Relaxed structures: P-3m1 HfTe2(0001) on Fm-3m Li2Te(111)

4 cells of HfTe2(0001) on 3 of Li2Te(111), with [2-1-10] along [1-21]; the film is strained by +0.2% and +0.2% in the plane and −0.1% along its normal. The learned potential PET-MAD placed the film on the substrate, for up to three pairs of terminations. DFT then relaxed up to 6 Å on each side of the interface, with the rest of the substrate held and the rest of the film rigid, and the same atoms of each slab alone.

The interface (8 Hf, 30 Li and 31 Te atoms), relaxed in r2SCAN+rVV10:
69
Lattice="0 7.9413 0 -6.8773 -3.9706 0 0 0 43.2" pbc="T T F"
Li -6.871 1.327 6.83
Li -2.286 1.327 6.83
Li -4.578 5.297 6.83
Te -6.872 -1.322 7.497
Te -4.58 2.649 7.497
Te -2.288 6.619 7.497
Li -6.87 -3.966 8.463
Li -4.577 0.005 8.463
Li -2.285 3.975 8.463
Li -2.293 -1.324 10.308
Li -4.586 2.646 10.308
Li -0.001 2.646 10.308
Te -4.585 0 11.246
Te 0 0 11.246
Te -2.292 3.971 11.246
Li -4.585 -2.647 12.182
Li -2.292 1.324 12.182
Li 0 5.294 12.182
Li -4.585 0 14.054
Li 0 0 14.054
Li -2.292 3.971 14.054
Te -4.585 -2.647 14.99
Te -2.292 1.324 14.99
Te 0 5.294 14.99
Li -2.292 -1.324 15.926
Li -4.585 2.647 15.926
Li 0 2.647 15.926
Li -4.585 -2.647 17.797
Li -2.292 1.324 17.797
Li 0 5.294 17.797
Te -2.293 -1.324 18.71
Te -4.585 2.646 18.721
Te 0 2.646 18.718
Li -4.583 -0.005 19.657
Li -0.004 -0.003 19.656
Li -2.291 3.972 19.657
Li -4.586 2.641 21.507
Li -0.001 2.642 21.504
Li -2.293 6.61 21.494
Te -4.571 -0.02 22.463
Te -0.02 -0.012 22.464
Te -2.29 3.983 22.464
Li -6.864 1.311 23.261
Li -2.297 1.333 23.26
Li -4.596 5.276 23.262
Te -2.304 6.558 26.136
Te -5.745 0.604 26.165
Te -2.306 2.583 26.165
Te -5.74 4.581 26.164
Hf -3.459 0.601 27.908
Hf -0.001 2.589 27.906
Hf -3.431 4.578 27.905
Hf -0.027 6.575 27.903
Te -4.589 2.598 29.639
Te -1.157 4.588 29.649
Te -4.594 -1.37 29.652
Te -1.149 0.611 29.65
Te -5.724 0.623 32.922
Te -2.285 2.608 32.922
Te -5.724 4.594 32.922
Te -2.285 6.579 32.922
Hf -6.871 -1.372 34.666
Hf -3.432 0.613 34.666
Hf -6.871 2.599 34.666
Hf -3.432 4.584 34.666
Te -4.58 -1.365 36.417
Te -1.142 0.62 36.417
Te -4.58 2.605 36.417
Te -1.142 4.591 36.417

The strained slab of P-3m1 HfTe2(0001) alone (8 Hf and 16 Te atoms), relaxed in r2SCAN+rVV10:
24
Lattice="0 7.9413 0 -6.8773 -3.9706 0 0 0 24" pbc="T T F"
Te -5.733 0.611 6.851
Te -2.293 2.598 6.851
Te -5.731 4.582 6.853
Te -2.294 6.568 6.852
Hf -6.872 -1.378 8.603
Hf -3.438 0.608 8.601
Hf -6.873 2.596 8.603
Hf -3.432 4.579 8.6
Te -4.585 -1.376 10.347
Te -1.147 0.61 10.346
Te -4.585 2.598 10.346
Te -1.147 4.582 10.347
Te -5.724 0.613 13.655
Te -2.286 2.598 13.655
Te -5.724 4.583 13.655
Te -2.286 6.569 13.655
Hf -6.871 -1.382 15.399
Hf -3.432 0.603 15.399
Hf -6.871 2.589 15.399
Hf -3.432 4.574 15.399
Te -4.581 -1.375 17.149
Te -1.142 0.61 17.149
Te -4.581 2.595 17.149
Te -1.142 4.581 17.149
